Relaxed structures: Sb2Se

One point defect at a time was put into Sb2Se: Sb-on-Se antisite (6-fold site); B interstitial. The perfect cell has 36 atoms. Its lattice was held, and the atoms relaxed.

A neutral Sb-on-Se antisite (6-fold site) in Sb2Se (P-3m1), 36-atom cell, relaxed in r2SCAN+D3(BJ):
36
Lattice="8.3461 0 0 -4.173 7.2279 0 0 0 17.2111" pbc="T T T"
Se -2.083 3.615 0.022
Sb 2.167 6.068 1.667
Sb 4.245 2.45 1.788
Sb 0.029 2.471 1.914
Sb -2.018 6.015 1.914
Se 2.103 1.213 3.322
Se 6.266 1.234 3.274
Se 4.203 4.807 3.274
Se -0.071 4.777 3.461
Sb 2.039 3.588 5.786
Sb 6.215 3.587 5.777
Sb -0.045 7.198 5.786
Sb 4.133 7.203 5.797
Sb 2.041 5.995 7.347
Sb -0.049 2.39 7.353
Sb 4.127 2.381 7.354
Sb -2.127 5.989 7.353
Sb 2.057 1.186 9.843
Sb 6.217 1.179 9.847
Sb -0.037 4.796 9.842
Sb 4.13 4.792 9.847
Sb 2.051 3.59 11.419
Sb 6.22 3.59 11.406
Sb -0.037 7.207 11.419
Sb 4.139 7.207 11.399
Se 4.12 2.377 13.72
Se 0.026 2.429 13.894
Se -2.055 6.034 13.894
Se 2.095 6.027 13.935
Sb 2.194 1.265 15.201
Sb 6.335 1.219 15.442
Sb 0.08 4.864 15.415
Sb 4.224 4.875 15.442
Sb 0.049 0.027 17.2
Se 2.106 3.653 17.191
Se 0.045 7.224 17.191

A neutral Sb-on-Se antisite (6-fold site) in Sb2Se (P-3m1), 36-atom cell, relaxed in rVV10:
36
Lattice="8.5477 0 0 -4.2738 7.4025 0 0 0 17.2985" pbc="T T T"
Se 6.409 3.699 0.003
Sb 4.312 2.488 1.837
Sb 2.198 6.202 1.758
Sb 0.021 2.513 1.909
Sb -2.086 6.162 1.909
Se 6.405 1.251 3.349
Se 4.287 4.92 3.349
Se 2.157 1.244 3.372
Se -0.048 4.906 3.48
Sb 2.106 3.687 5.769
Sb 6.39 3.688 5.765
Sb -0.026 7.381 5.769
Sb 4.251 7.388 5.782
Sb -0.028 2.457 7.364
Sb 4.247 2.45 7.357
Sb -2.159 6.147 7.364
Sb 2.11 6.152 7.356
Sb 2.121 1.223 9.92
Sb 6.385 1.218 9.927
Sb -0.022 4.921 9.929
Sb 4.248 4.919 9.927
Sb 2.12 3.684 11.519
Sb 6.385 3.685 11.513
Sb -0.022 7.395 11.519
Sb 4.255 7.39 11.503
Se 4.235 2.444 13.799
Se 0.014 2.489 13.919
Se -2.11 6.168 13.919
Se 2.133 6.165 13.939
Sb 2.216 1.278 15.323
Sb 0.045 4.959 15.449
Sb 6.46 1.239 15.472
Sb 4.304 4.973 15.472
Sb 0.018 0.009 17.289
Se 2.145 3.718 17.285
Se 0.02 7.398 17.285

A neutral B interstitial in Sb2Se (P-3m1), 36-atom cell, relaxed in r2SCAN+D3(BJ):
37
Lattice="8.3461 0 0 -4.173 7.2279 0 0 0 17.2111" pbc="T T T"
Se 4.228 0.12 0.032
Se 0.008 0.061 0.114
Se -2.005 3.556 0.09
Se 2.261 3.662 0.083
Sb 4.233 2.456 1.697
Sb 2.275 6.067 1.778
Sb -1.976 6.106 1.94
Sb -0.02 2.413 1.963
Se 6.378 1.228 3.346
Se 4.221 4.905 3.313
Se 2.125 1.187 3.364
Se -0.013 4.843 3.378
Sb 1.953 3.573 5.796
Sb 6.148 3.588 5.807
Sb -0.103 7.19 5.798
Sb 4.084 7.193 5.809
Sb -0.134 2.364 7.393
Sb 4.049 2.385 7.354
Sb -2.186 5.988 7.386
Sb 1.99 5.981 7.359
Sb 6.014 1.101 9.728
Sb 4.021 4.783 9.807
Sb 1.972 1.152 9.944
Sb -0.13 4.755 9.919
Sb 8.109 0.021 11.33
Sb 6.101 3.479 11.339
Sb 1.988 3.581 11.46
Sb -0.186 7.109 11.579
Se -2.785 5.665 13.267
B -1.075 6.464 13.777
Se -0.021 2.539 13.87
Se 4.285 2.52 14.028
Se 2.276 5.969 14.004
Sb 0.114 4.989 15.07
Sb 2.537 0.972 15.192
Sb 6.518 1.382 15.564
Sb 4.12 4.776 15.599

A neutral B interstitial in Sb2Se (P-3m1), 36-atom cell, relaxed in rVV10:
37
Lattice="8.5477 0 0 -4.2738 7.4025 0 0 0 17.2985" pbc="T T T"
Se 4.311 0.067 0.032
Se 0.027 0.003 0.068
Se -2.109 3.715 0.061
Se 2.246 3.744 0.127
Sb 4.32 2.521 1.783
Sb 2.253 6.173 1.811
Sb -2.057 6.223 1.877
Sb -0.017 2.462 1.996
Se 2.154 1.25 3.401
Se 6.485 1.261 3.404
Se 0.017 4.941 3.397
Se 4.321 4.983 3.362
Sb 2.056 3.676 5.764
Sb 6.357 3.697 5.772
Sb -0.054 7.385 5.761
Sb 4.234 7.384 5.775
Sb 4.208 2.462 7.341
Sb 2.089 6.145 7.346
Sb -0.076 2.442 7.382
Sb -2.182 6.155 7.377
Sb 6.153 1.095 9.819
Sb 4.158 4.895 9.897
Sb 2.056 1.193 10.025
Sb -0.089 4.889 10.013
Sb 8.338 0.029 11.431
Sb 6.301 3.538 11.424
Sb 2.075 3.676 11.585
Sb -0.19 7.287 11.719
Se -2.866 5.751 13.354
Se 0.008 2.542 13.907
B -1.209 6.633 13.921
Se 4.373 2.534 14.044
Se 2.266 6.194 14.033
Sb 0.074 5.166 15.211
Sb 2.49 1.055 15.267
Sb 6.632 1.369 15.524
Sb 4.187 4.88 15.735
